Relaxed structures: P63/mmc BN(0001) on I4/mmm Cs2HgO2(001)

14 cells of BN(0001) on 4 of Cs2HgO2(001), with [1-100] along [010]; the film is strained by +0.5% and −0.5% in the plane and +0.4% along its normal. The learned potential PET-MAD placed the film on the substrate, for up to three pairs of terminations. DFT then relaxed up to 6 Å on each side of the interface, with the rest of the substrate held and the rest of the film rigid, and the same atoms of each slab alone.

The interface (84 B, 24 Cs, 12 Hg, 84 N and 24 O atoms), relaxed in r2SCAN+rVV10:
228
Lattice="4.3577 0 0 0 17.4307 0 0 0 53.76" pbc="T T F"
Cs 2.184 2.185 7.146
Cs 2.184 6.543 7.146
Cs 2.184 10.9 7.146
Cs 2.184 15.258 7.146
O 0.009 0.009 7.704
O 0.009 4.367 7.704
O 0.009 8.725 7.704
O 0.009 13.082 7.704
Hg 0.004 0.004 9.669
Hg 0.004 4.362 9.669
Hg 0.004 8.72 9.669
Hg 0.004 13.078 9.669
O 0 0 11.637
O 0 4.358 11.637
O 0 8.715 11.637
O 0 13.073 11.637
Cs 2.179 2.179 12.051
Cs 2.179 6.537 12.051
Cs 2.179 10.894 12.051
Cs 2.179 15.252 12.051
Cs 0 0 14.546
Cs 0 4.358 14.546
Cs 0 8.715 14.546
Cs 0 13.073 14.546
O 2.179 2.179 14.96
O 2.179 6.537 14.96
O 2.179 10.894 14.96
O 2.179 15.252 14.96
Hg 2.179 2.179 16.943
Hg 2.179 6.537 16.943
Hg 2.179 10.894 16.943
Hg 2.179 15.252 16.943
O 2.179 2.179 18.927
O 2.179 6.537 18.927
O 2.179 10.894 18.927
O 2.179 15.252 18.927
Cs 0 0 19.34
Cs 0 4.358 19.34
Cs 0 8.715 19.34
Cs 0 13.073 19.34
Cs 2.179 2.179 21.836
Cs 2.179 6.537 21.836
Cs 2.179 10.894 21.836
Cs 2.179 15.252 21.836
O 0.001 0 22.26
O 0.001 4.358 22.26
O 0.001 8.716 22.256
O 0.001 13.073 22.256
Hg 4.341 0.001 24.227
Hg 4.341 4.359 24.228
Hg 4.351 8.717 24.223
Hg 4.35 13.074 24.224
O 4.321 0.003 26.192
O 4.322 4.359 26.192
O 4.343 8.717 26.188
O 4.341 13.075 26.188
Cs 2.127 2.18 26.61
Cs 2.159 6.54 26.602
Cs 2.182 10.895 26.598
Cs 2.152 15.25 26.604
N 1.062 0.991 29.963
B 2.511 0.989 29.978
B 0.332 2.235 29.966
N 3.24 2.236 29.97
N 1.062 3.48 29.962
B 2.511 3.482 29.975
B 0.332 4.725 29.956
N 3.241 4.725 29.976
N 1.063 5.971 29.965
B 2.513 5.969 29.985
B 0.334 7.217 29.965
N 3.241 7.215 29.972
N 1.064 8.46 29.964
B 2.513 8.461 29.969
B 0.334 9.704 29.961
N 3.241 9.706 29.974
N 1.063 10.951 29.967
B 2.514 10.951 29.989
B 0.333 12.197 29.961
N 3.241 12.196 29.976
N 1.063 13.441 29.965
B 2.511 13.44 29.972
B 0.333 14.685 29.968
N 3.24 14.687 29.974
N 1.062 15.931 29.967
B 2.512 15.933 29.986
B 0.331 17.177 29.957
N 3.24 17.176 29.978
B 1.02 1.01 33.263
N 2.47 1.01 33.262
N 0.291 2.255 33.261
B 3.199 2.255 33.262
B 1.021 3.5 33.262
N 2.471 3.5 33.261
N 0.291 4.745 33.261
B 3.199 4.746 33.261
B 1.02 5.99 33.261
N 2.47 5.991 33.26
N 0.291 7.236 33.261
B 3.2 7.236 33.261
B 1.02 8.481 33.261
N 2.47 8.481 33.261
N 0.291 9.726 33.261
B 3.2 9.726 33.261
B 1.02 10.971 33.262
N 2.47 10.971 33.261
N 0.29 12.216 33.262
B 3.199 12.216 33.262
B 1.02 13.461 33.263
N 2.47 13.462 33.262
N 0.291 14.706 33.262
B 3.2 14.706 33.263
B 1.02 15.951 33.263
N 2.469 15.951 33.262
N 0.291 17.196 33.263
B 3.199 17.196 33.262
N 1.032 1.018 36.569
B 2.482 1.018 36.57
B 0.303 2.263 36.57
N 3.211 2.263 36.569
N 1.032 3.508 36.569
B 2.482 3.508 36.57
B 0.303 4.753 36.57
N 3.211 4.753 36.569
N 1.032 5.998 36.569
B 2.482 5.998 36.57
B 0.303 7.243 36.57
N 3.211 7.243 36.569
N 1.032 8.488 36.569
B 2.482 8.488 36.57
B 0.303 9.733 36.57
N 3.211 9.733 36.569
N 1.032 10.978 36.569
B 2.482 10.979 36.57
B 0.303 12.224 36.57
N 3.211 12.223 36.569
N 1.032 13.469 36.569
B 2.482 13.469 36.57
B 0.303 14.714 36.57
N 3.211 14.713 36.569
N 1.032 15.959 36.569
B 2.482 15.959 36.57
B 0.303 17.204 36.57
N 3.211 17.204 36.569
B 1.029 1.016 39.82
N 2.479 1.016 39.82
N 0.3 2.261 39.82
B 3.208 2.261 39.82
B 1.029 3.506 39.82
N 2.479 3.506 39.82
N 0.3 4.751 39.82
B 3.208 4.751 39.82
B 1.029 5.996 39.82
N 2.479 5.996 39.82
N 0.3 7.241 39.82
B 3.208 7.241 39.82
B 1.029 8.486 39.82
N 2.479 8.486 39.82
N 0.3 9.731 39.82
B 3.208 9.731 39.82
B 1.029 10.976 39.82
N 2.479 10.976 39.82
N 0.3 12.221 39.82
B 3.208 12.221 39.82
B 1.029 13.466 39.82
N 2.479 13.466 39.82
N 0.3 14.711 39.82
B 3.208 14.711 39.82
B 1.029 15.956 39.82
N 2.479 15.956 39.82
N 0.3 17.201 39.82
B 3.208 17.201 39.82
N 1.034 1.006 43.177
B 2.484 1.006 43.177
B 0.306 2.251 43.177
N 3.213 2.251 43.177
N 1.034 3.496 43.177
B 2.484 3.496 43.177
B 0.306 4.741 43.177
N 3.213 4.741 43.177
N 1.034 5.986 43.177
B 2.484 5.986 43.177
B 0.306 7.231 43.177
N 3.213 7.231 43.177
N 1.034 8.476 43.177
B 2.484 8.476 43.177
B 0.306 9.721 43.177
N 3.213 9.721 43.177
N 1.034 10.966 43.177
B 2.484 10.966 43.177
B 0.306 12.211 43.177
N 3.213 12.211 43.177
N 1.034 13.456 43.177
B 2.484 13.456 43.177
B 0.306 14.701 43.177
N 3.213 14.701 43.177
N 1.034 15.946 43.177
B 2.484 15.946 43.177
B 0.306 17.191 43.177
N 3.213 17.191 43.177
B 1.035 1.009 46.527
N 2.485 1.009 46.526
N 0.306 2.254 46.526
B 3.214 2.254 46.527
B 1.035 3.499 46.527
N 2.485 3.499 46.526
N 0.306 4.744 46.526
B 3.214 4.744 46.527
B 1.035 5.989 46.527
N 2.485 5.989 46.526
N 0.306 7.234 46.526
B 3.214 7.234 46.527
B 1.035 8.479 46.527
N 2.485 8.479 46.526
N 0.306 9.724 46.526
B 3.214 9.724 46.527
B 1.035 10.969 46.527
N 2.485 10.969 46.526
N 0.306 12.214 46.526
B 3.214 12.214 46.527
B 1.035 13.459 46.527
N 2.485 13.459 46.526
N 0.306 14.704 46.526
B 3.214 14.704 46.527
B 1.035 15.95 46.527
N 2.485 15.949 46.526
N 0.306 17.194 46.526
B 3.214 17.195 46.527

The strained slab of P63/mmc BN(0001) alone (84 B and 84 N atoms), relaxed in r2SCAN+rVV10:
168
Lattice="4.3577 0 0 0 17.4307 0 0 0 30.24" pbc="T T F"
N 1.025 1.012 6.791
B 2.475 1.013 6.791
B 0.296 2.258 6.791
N 3.204 2.258 6.791
N 1.025 3.503 6.791
B 2.475 3.503 6.791
B 0.296 4.747 6.791
N 3.203 4.748 6.791
N 1.024 5.993 6.791
B 2.475 5.993 6.791
B 0.296 7.238 6.791
N 3.203 7.238 6.791
N 1.024 8.483 6.791
B 2.474 8.483 6.79
B 0.296 9.729 6.791
N 3.203 9.728 6.791
N 1.024 10.974 6.791
B 2.474 10.973 6.791
B 0.295 12.219 6.791
N 3.203 12.218 6.791
N 1.025 13.463 6.791
B 2.475 13.463 6.791
B 0.296 14.708 6.791
N 3.203 14.708 6.791
N 1.025 15.954 6.791
B 2.475 15.954 6.791
B 0.296 17.198 6.791
N 3.204 17.199 6.791
B 1.004 1.018 10.127
N 2.454 1.018 10.126
N 0.275 2.262 10.126
B 3.183 2.263 10.127
B 1.003 3.507 10.126
N 2.453 3.508 10.126
N 0.275 4.753 10.126
B 3.183 4.753 10.127
B 1.004 5.998 10.126
N 2.454 5.998 10.126
N 0.274 7.243 10.126
B 3.182 7.243 10.127
B 1.003 8.488 10.126
N 2.453 8.488 10.126
N 0.274 9.733 10.126
B 3.182 9.733 10.127
B 1.004 10.979 10.127
N 2.454 10.978 10.126
N 0.275 12.223 10.126
B 3.183 12.223 10.127
B 1.005 13.468 10.126
N 2.455 13.468 10.126
N 0.276 14.713 10.126
B 3.184 14.714 10.126
B 1.004 15.959 10.127
N 2.453 15.958 10.126
N 0.275 17.204 10.126
B 3.183 17.203 10.126
N 1.005 1.023 13.492
B 2.455 1.023 13.493
B 0.276 2.268 13.493
N 3.184 2.268 13.492
N 1.005 3.513 13.492
B 2.455 3.513 13.493
B 0.276 4.758 13.493
N 3.184 4.758 13.492
N 1.005 6.003 13.492
B 2.455 6.003 13.493
B 0.276 7.248 13.493
N 3.184 7.248 13.492
N 1.005 8.493 13.492
B 2.455 8.493 13.493
B 0.276 9.738 13.493
N 3.184 9.738 13.492
N 1.005 10.983 13.492
B 2.455 10.983 13.493
B 0.276 12.228 13.493
N 3.184 12.228 13.492
N 1.005 13.473 13.492
B 2.455 13.474 13.493
B 0.276 14.719 13.493
N 3.184 14.718 13.492
N 1.005 15.963 13.492
B 2.455 15.964 13.493
B 0.276 17.209 13.493
N 3.184 17.209 13.492
B 1.003 1.021 16.742
N 2.452 1.02 16.743
N 0.273 2.266 16.743
B 3.181 2.266 16.742
B 1.003 3.511 16.742
N 2.452 3.511 16.743
N 0.273 4.756 16.743
B 3.181 4.756 16.742
B 1.003 6.001 16.742
N 2.452 6.001 16.743
N 0.273 7.246 16.743
B 3.181 7.246 16.742
B 1.003 8.491 16.742
N 2.452 8.491 16.743
N 0.273 9.736 16.743
B 3.181 9.736 16.742
B 1.003 10.981 16.742
N 2.452 10.981 16.743
N 0.273 12.226 16.743
B 3.181 12.226 16.742
B 1.003 13.471 16.742
N 2.452 13.471 16.743
N 0.273 14.716 16.743
B 3.181 14.716 16.742
B 1.003 15.961 16.742
N 2.452 15.961 16.743
N 0.273 17.206 16.743
B 3.181 17.206 16.742
N 1.008 1.01 20.1
B 2.458 1.01 20.1
B 0.279 2.256 20.1
N 3.187 2.255 20.1
N 1.008 3.501 20.1
B 2.458 3.501 20.1
B 0.279 4.746 20.1
N 3.187 4.745 20.1
N 1.008 5.991 20.1
B 2.458 5.991 20.1
B 0.279 7.236 20.1
N 3.187 7.236 20.1
N 1.008 8.481 20.1
B 2.458 8.481 20.1
B 0.279 9.726 20.1
N 3.187 9.726 20.1
N 1.008 10.971 20.1
B 2.458 10.971 20.1
B 0.279 12.216 20.1
N 3.187 12.216 20.1
N 1.008 13.461 20.1
B 2.458 13.461 20.1
B 0.279 14.706 20.1
N 3.187 14.706 20.1
N 1.008 15.951 20.1
B 2.458 15.951 20.1
B 0.279 17.196 20.1
N 3.187 17.196 20.1
B 1.008 1.014 23.45
N 2.458 1.014 23.449
N 0.279 2.259 23.449
B 3.187 2.259 23.45
B 1.008 3.504 23.45
N 2.458 3.504 23.449
N 0.279 4.749 23.449
B 3.187 4.749 23.45
B 1.008 5.994 23.45
N 2.458 5.994 23.449
N 0.279 7.239 23.449
B 3.187 7.239 23.45
B 1.008 8.484 23.45
N 2.458 8.484 23.449
N 0.279 9.729 23.449
B 3.187 9.729 23.45
B 1.008 10.974 23.45
N 2.458 10.974 23.449
N 0.279 12.219 23.449
B 3.187 12.219 23.45
B 1.008 13.464 23.45
N 2.458 13.464 23.449
N 0.279 14.709 23.449
B 3.187 14.709 23.45
B 1.008 15.954 23.45
N 2.458 15.954 23.449
N 0.279 17.199 23.449
B 3.187 17.2 23.45
